Relaxed surfaces of CsYCu2OI4 (C2/m)

Miller indices refer to the conventional cell with roughly a = 75.1 Å, b = 5.6 Å, c = 11.2 Å, beta = 94.1°. A slab's termination, or an adsorbate's site, needn't be the most stable one. Unless it was free, the lattice is the bulk crystal's, which may come from another functional.

A (100) slab (8 Cs, 16 Cu, 32 I, 8 O and 8 Y atoms), relaxed in r2SCAN with the first 41 atoms held:
72
Lattice="5.5737 0 0 0 11.194 0 0 0 50.3662" pbc="T T F"
I 2.787 1.452 14.172
I 0 4.268 14.166
I 2.787 7.088 14.174
I 0 9.868 14.171
I 0 1.185 17.626
I 0 7.354 17.628
I 2.787 4.269 17.715
Cs 2.787 9.867 17.751
Cu 1.463 2.575 19.269
Cu 4.11 2.575 19.269
Cu 1.463 5.961 19.269
Cu 4.111 5.961 19.269
I 0 4.269 20.825
I 2.787 1.097 20.994
I 2.787 7.439 20.995
Cs 0 9.862 22.233
Cs 2.787 4.272 23.563
I 0 1.845 24.712
I 0 6.691 24.748
I 2.787 9.868 24.954
Cu 1.369 0.459 26.43
Cu 4.204 0.459 26.43
Cu 1.34 8.116 26.455
Cu 4.234 8.116 26.455
I 0 9.903 27.958
I 2.787 1.827 28.123
I 2.787 6.787 28.155
Cs 0 4.303 29.001
Cs 2.787 9.907 30.801
I 0 7.423 31.648
I 0 1.189 31.679
I 2.787 4.307 31.845
Cu 1.447 6.094 33.347
Cu 4.127 6.094 33.347
Cu 1.417 2.557 33.373
Cu 4.156 2.557 33.373
I 0 4.342 34.848
I 2.787 1.171 35.09
I 2.787 7.52 35.054
Cs 0 9.939 36.239
Cs 2.787 4.348 37.57
I 0 1.474 8.19
I 2.787 4.274 8.194
I 0 7.068 8.196
I 2.787 9.865 8.192
Y 2.787 1.473 10.103
Y 0 4.272 10.109
Y 2.787 7.068 10.107
Y 0 9.865 10.101
O 1.392 0.073 11.178
O 4.182 0.073 11.178
O 1.395 2.871 11.181
O 4.178 2.871 11.181
O 1.395 5.67 11.186
O 4.179 5.67 11.186
O 1.392 8.468 11.183
O 4.182 8.468 11.183
Y 2.787 9.869 12.247
Y 0 1.477 12.26
Y 2.787 4.269 12.265
Y 0 7.064 12.265
I 0 1.903 38.803
I 0 6.787 38.803
I 2.787 9.941 39.001
Cu 1.321 0.445 40.555
Cu 4.253 0.445 40.555
Cu 1.323 8.244 40.556
Cu 4.25 8.244 40.556
Cs 0 4.343 41.9
I 0 9.941 42.102
I 2.787 1.85 42.195
I 2.787 6.837 42.196

A (100) slab (8 Cs, 16 Cu, 32 I, 8 O and 8 Y atoms), relaxed in r2SCAN:
72
Lattice="5.5737 0 0 0 11.194 0 0 0 52.0182" pbc="T T F"
I 2.787 3.955 8.958
I 2.787 10.16 8.953
I 0 7.058 9.069
Cs 0 1.462 9.279
Cu 1.318 5.344 10.601
Cu 4.256 5.344 10.601
Cu 1.317 8.775 10.598
Cu 4.257 8.775 10.598
I 2.787 7.061 12.143
I 0 3.894 12.364
I 0 10.227 12.361
Cs 2.787 1.466 13.705
Cs 0 7.063 14.843
I 2.787 4.652 16.193
I 2.787 9.477 16.195
I 0 1.468 16.383
Cu 1.47 3.176 17.925
Cu 4.104 3.176 17.925
Cu 1.47 10.954 17.926
Cu 4.104 10.954 17.926
Cs 2.787 7.065 19.425
I 2.787 1.469 19.471
I 0 4.552 19.571
I 0 9.579 19.573
I 0 1.473 23.025
I 2.787 4.289 23.019
I 0 7.068 23.021
I 2.787 9.849 23.017
Y 2.787 1.473 24.926
Y 0 4.265 24.933
Y 2.787 7.067 24.943
Y 0 9.872 24.926
O 1.394 0.072 26.006
O 4.18 0.072 26.006
O 1.397 2.871 26.009
O 4.177 2.871 26.009
O 1.394 5.67 26.012
O 4.18 5.67 26.012
O 1.39 8.468 26.009
O 4.184 8.468 26.009
Y 0 1.477 27.085
Y 2.787 4.269 27.093
Y 0 7.064 27.093
Y 2.787 9.869 27.075
I 2.787 1.453 28.999
I 0 4.269 28.993
I 2.787 7.087 29.001
I 0 9.868 28.998
I 0 1.19 32.447
I 0 7.357 32.445
I 2.787 4.274 32.547
Cs 2.787 9.871 32.594
Cu 1.47 2.566 34.093
Cu 4.104 2.566 34.093
Cu 1.47 5.982 34.092
Cu 4.104 5.982 34.092
I 0 4.275 35.636
I 2.787 1.09 35.825
I 2.787 7.459 35.823
Cs 0 9.873 37.175
Cs 2.787 4.277 38.313
I 0 1.848 39.654
I 0 6.709 39.657
I 2.787 9.875 39.875
Cu 1.318 0.398 41.417
Cu 4.256 0.398 41.417
Cu 1.317 8.161 41.42
Cu 4.257 8.161 41.42
Cs 0 4.28 42.739
I 0 9.878 42.95
I 2.787 1.787 43.06
I 2.787 6.776 43.065
